Relaxed structures: Im-3m Li(100) on Fm-3m PrH2(110)

11 cells of Li(100) on 6 of PrH2(110), with [01-2] along [1-10]; the film is strained by +2.0% and −3.8% in the plane and +1.3% along its normal. The learned potential PET-MAD placed the film on the substrate, for up to three pairs of terminations. DFT then relaxed up to 6 Å on each side of the interface, with the rest of the substrate held and the rest of the film rigid, and the same atoms of each slab alone.

The interface (H72Li77Pr36), relaxed in r2SCAN+rVV10:
185
Lattice="-7.8369 0 0 -3.9185 -16.6246 0 0 0 35.84" pbc="T T F"
H -7.837 -15.183 6.552
H -3.919 -15.183 6.552
H -7.841 -12.523 6.562
H -3.922 -12.523 6.562
H -7.837 -9.641 6.552
H -3.919 -9.641 6.552
H -7.841 -6.982 6.562
H -3.922 -6.982 6.562
H -7.837 -4.1 6.552
H -3.919 -4.1 6.552
H -7.841 -1.44 6.562
H -3.922 -1.44 6.562
Pr -9.795 -13.848 6.797
Pr -5.876 -13.848 6.797
Pr -5.876 -8.307 6.797
Pr -1.958 -8.307 6.797
Pr -5.876 -2.765 6.797
Pr -1.958 -2.765 6.797
Pr -7.841 -16.623 8.585
Pr -3.923 -16.623 8.585
H -9.805 -15.231 8.62
H -5.886 -15.231 8.62
H -9.802 -12.472 8.618
H -5.884 -12.472 8.618
Pr -7.841 -11.081 8.585
Pr -3.923 -11.081 8.585
H -9.805 -9.689 8.62
H -5.886 -9.689 8.62
H -5.884 -6.93 8.618
H -1.965 -6.93 8.618
Pr -7.841 -5.54 8.585
Pr -3.923 -5.54 8.585
H -5.886 -4.148 8.62
H -1.968 -4.148 8.62
H -5.884 -1.389 8.618
H -1.965 -1.389 8.618
H -7.841 -15.27 10.629
H -3.923 -15.27 10.629
Pr -9.797 -13.852 10.635
Pr -5.879 -13.852 10.635
H -7.843 -12.435 10.629
H -3.925 -12.435 10.629
H -7.841 -9.729 10.629
H -3.923 -9.729 10.629
Pr -5.879 -8.31 10.635
Pr -1.961 -8.31 10.635
H -7.843 -6.893 10.629
H -3.925 -6.893 10.629
H -7.841 -4.187 10.629
H -3.923 -4.187 10.629
Pr -5.879 -2.769 10.635
Pr -1.961 -2.769 10.635
H -7.843 -1.351 10.629
H -3.925 -1.351 10.629
Pr -11.752 -16.623 12.57
Pr -7.841 -16.619 12.587
H -9.796 -15.229 12.581
H -5.878 -15.234 12.573
H -9.796 -12.477 12.588
H -5.877 -12.468 12.579
Pr -7.84 -11.081 12.585
Pr -3.917 -11.082 12.599
H -9.8 -9.689 12.586
H -5.878 -9.688 12.592
H -5.879 -6.948 12.592
H -1.963 -6.938 12.582
Pr -7.834 -5.551 12.579
Pr -3.927 -5.551 12.587
H -5.882 -4.151 12.578
H -1.963 -4.17 12.556
H -5.875 -1.395 12.584
H -1.96 -1.38 12.563
Pr -1.982 -2.78 14.518
H -7.827 -15.255 14.602
H -3.911 -15.256 14.577
Pr -9.795 -13.858 14.583
Pr -5.86 -13.853 14.553
H -7.831 -12.472 14.582
H -3.909 -12.438 14.625
H -7.838 -9.707 14.597
H -3.919 -9.731 14.631
Pr -5.873 -8.322 14.601
Pr -1.969 -8.317 14.579
H -7.842 -6.927 14.581
H -3.925 -6.908 14.607
H -7.837 -4.155 14.571
H -3.928 -4.192 14.593
Pr -5.859 -2.776 14.574
H -7.836 -1.403 14.55
H -3.917 -1.353 14.593
H -1.993 -4.186 16.426
H -1.968 -1.362 16.388
Pr -7.824 -0.053 16.444
Pr -7.81 -16.61 16.527
H -9.806 -15.278 16.499
H -5.837 -15.273 16.468
H -9.807 -12.497 16.532
H -5.856 -12.462 16.475
Pr -7.839 -11.113 16.478
H -9.79 -9.695 16.519
H -5.873 -9.71 16.548
H -5.899 -6.915 16.522
H -1.975 -6.896 16.482
Pr -7.865 -5.528 16.459
Pr -3.94 -5.537 16.518
H -5.832 -1.366 16.473
Pr -3.899 -11.082 16.57
H -5.88 -4.162 16.557
Li -2.151 -2.768 17.595
Li -5.814 -13.871 17.719
Li -9.888 -13.978 17.839
Li -1.999 -8.207 17.786
Li -5.635 -2.675 17.783
Li -5.861 -8.278 17.891
Li -6.405 -5.051 19.319
Li -5.399 -16.446 19.451
Li -8.306 -9.979 19.537
Li -8.039 -2.515 19.481
Li -7.664 -12.797 19.672
Li -10.335 -11.991 19.994
Li -5.588 -10.819 20.014
Li -1.633 -5 19.981
Li -6.497 -0.116 20.035
Li -3.223 -1.944 20.171
Li -7.884 -15.472 20.309
Li -7.71 -7.435 20.269
Li -4.723 -13.809 20.445
Li -3.138 -9.126 20.385
Li -4.254 -6.395 20.372
Li -5.634 -3.061 20.96
Li -10.162 -14.441 22.152
Li -5.514 -8.552 22.189
Li -5.638 -16.157 22.319
Li -8.504 -10.193 22.298
Li -2.007 -7.129 22.35
Li -6.805 -5.432 22.307
Li -8.275 -2.454 22.284
Li -7.017 -13.095 22.383
Li -3.915 -11.489 22.445
Li -3.38 -4.096 22.372
Li -4.861 -0.856 22.5
Li -7.96 -15.343 24.132
Li -4.754 -13.831 24.132
Li -9.385 -12.32 24.132
Li -6.179 -10.809 24.132
Li -2.973 -9.297 24.132
Li -7.604 -7.786 24.132
Li -4.398 -6.275 24.132
Li -1.192 -4.763 24.132
Li -5.823 -3.252 24.132
Li -2.617 -1.741 24.132
Li -7.248 -0.229 24.132
Li -5.647 -16.096 25.839
Li -10.278 -14.585 25.839
Li -7.072 -13.073 25.839
Li -3.866 -11.562 25.839
Li -8.497 -10.05 25.839
Li -5.291 -8.539 25.839
Li -2.085 -7.028 25.839
Li -6.716 -5.516 25.839
Li -3.51 -4.005 25.839
Li -8.141 -2.494 25.839
Li -4.935 -0.983 25.839
Li -7.963 -15.334 27.543
Li -4.757 -13.823 27.543
Li -9.388 -12.312 27.543
Li -6.182 -10.8 27.543
Li -2.976 -9.289 27.543
Li -7.607 -7.778 27.543
Li -4.401 -6.266 27.543
Li -1.195 -4.755 27.543
Li -5.825 -3.244 27.543
Li -2.619 -1.732 27.543
Li -7.25 -0.221 27.543
Li -5.65 -16.088 29.414
Li -10.281 -14.577 29.414
Li -7.075 -13.066 29.414
Li -3.869 -11.554 29.414
Li -8.5 -10.043 29.414
Li -5.294 -8.531 29.414
Li -2.088 -7.02 29.414
Li -6.719 -5.509 29.414
Li -3.513 -3.998 29.414
Li -8.144 -2.486 29.414
Li -4.938 -0.975 29.414

The strained slab of Im-3m Li(100) alone (Li77), relaxed in r2SCAN+rVV10:
77
Lattice="-7.8369 0 0 -3.9185 -16.6246 0 0 0 24" pbc="T T F"
Li -5.625 -16.123 6.718
Li -10.256 -14.611 6.718
Li -7.05 -13.1 6.718
Li -3.844 -11.589 6.718
Li -8.475 -10.078 6.718
Li -5.269 -8.566 6.718
Li -2.063 -7.055 6.718
Li -6.694 -5.543 6.718
Li -3.488 -4.032 6.718
Li -8.119 -2.521 6.718
Li -4.913 -1.01 6.718
Li -7.938 -15.369 8.589
Li -4.732 -13.858 8.589
Li -9.363 -12.346 8.589
Li -6.156 -10.835 8.589
Li -2.95 -9.324 8.589
Li -7.581 -7.812 8.589
Li -4.375 -6.301 8.589
Li -1.169 -4.79 8.589
Li -5.8 -3.278 8.589
Li -2.594 -1.767 8.589
Li -7.225 -0.256 8.589
Li -5.621 -16.13 10.294
Li -10.252 -14.619 10.294
Li -7.046 -13.107 10.294
Li -3.84 -11.596 10.294
Li -8.47 -10.085 10.294
Li -5.264 -8.573 10.294
Li -2.058 -7.062 10.294
Li -6.689 -5.551 10.294
Li -3.483 -4.039 10.294
Li -8.114 -2.528 10.294
Li -4.908 -1.017 10.294
Li -7.935 -15.377 12.001
Li -4.729 -13.866 12.001
Li -9.36 -12.354 12.001
Li -6.154 -10.843 12.001
Li -2.947 -9.332 12.001
Li -7.578 -7.82 12.001
Li -4.372 -6.309 12.001
Li -1.166 -4.798 12.001
Li -5.797 -3.286 12.001
Li -2.591 -1.775 12.001
Li -7.222 -0.264 12.001
Li -5.622 -16.13 13.707
Li -10.253 -14.619 13.707
Li -7.047 -13.107 13.707
Li -3.841 -11.596 13.707
Li -8.472 -10.085 13.707
Li -5.266 -8.573 13.707
Li -2.06 -7.062 13.707
Li -6.69 -5.551 13.707
Li -3.485 -4.04 13.707
Li -8.115 -2.528 13.707
Li -4.909 -1.017 13.707
Li -7.937 -15.369 15.411
Li -4.731 -13.857 15.411
Li -9.362 -12.346 15.411
Li -6.156 -10.835 15.411
Li -2.95 -9.323 15.411
Li -7.581 -7.812 15.411
Li -4.375 -6.301 15.411
Li -1.169 -4.789 15.411
Li -5.8 -3.278 15.411
Li -2.594 -1.767 15.411
Li -7.225 -0.255 15.411
Li -5.625 -16.122 17.282
Li -10.255 -14.611 17.282
Li -7.049 -13.1 17.282
Li -3.843 -11.588 17.282
Li -8.474 -10.077 17.282
Li -5.268 -8.566 17.282
Li -2.062 -7.054 17.282
Li -6.693 -5.543 17.282
Li -3.487 -4.032 17.282
Li -8.118 -2.521 17.282
Li -4.912 -1.009 17.282
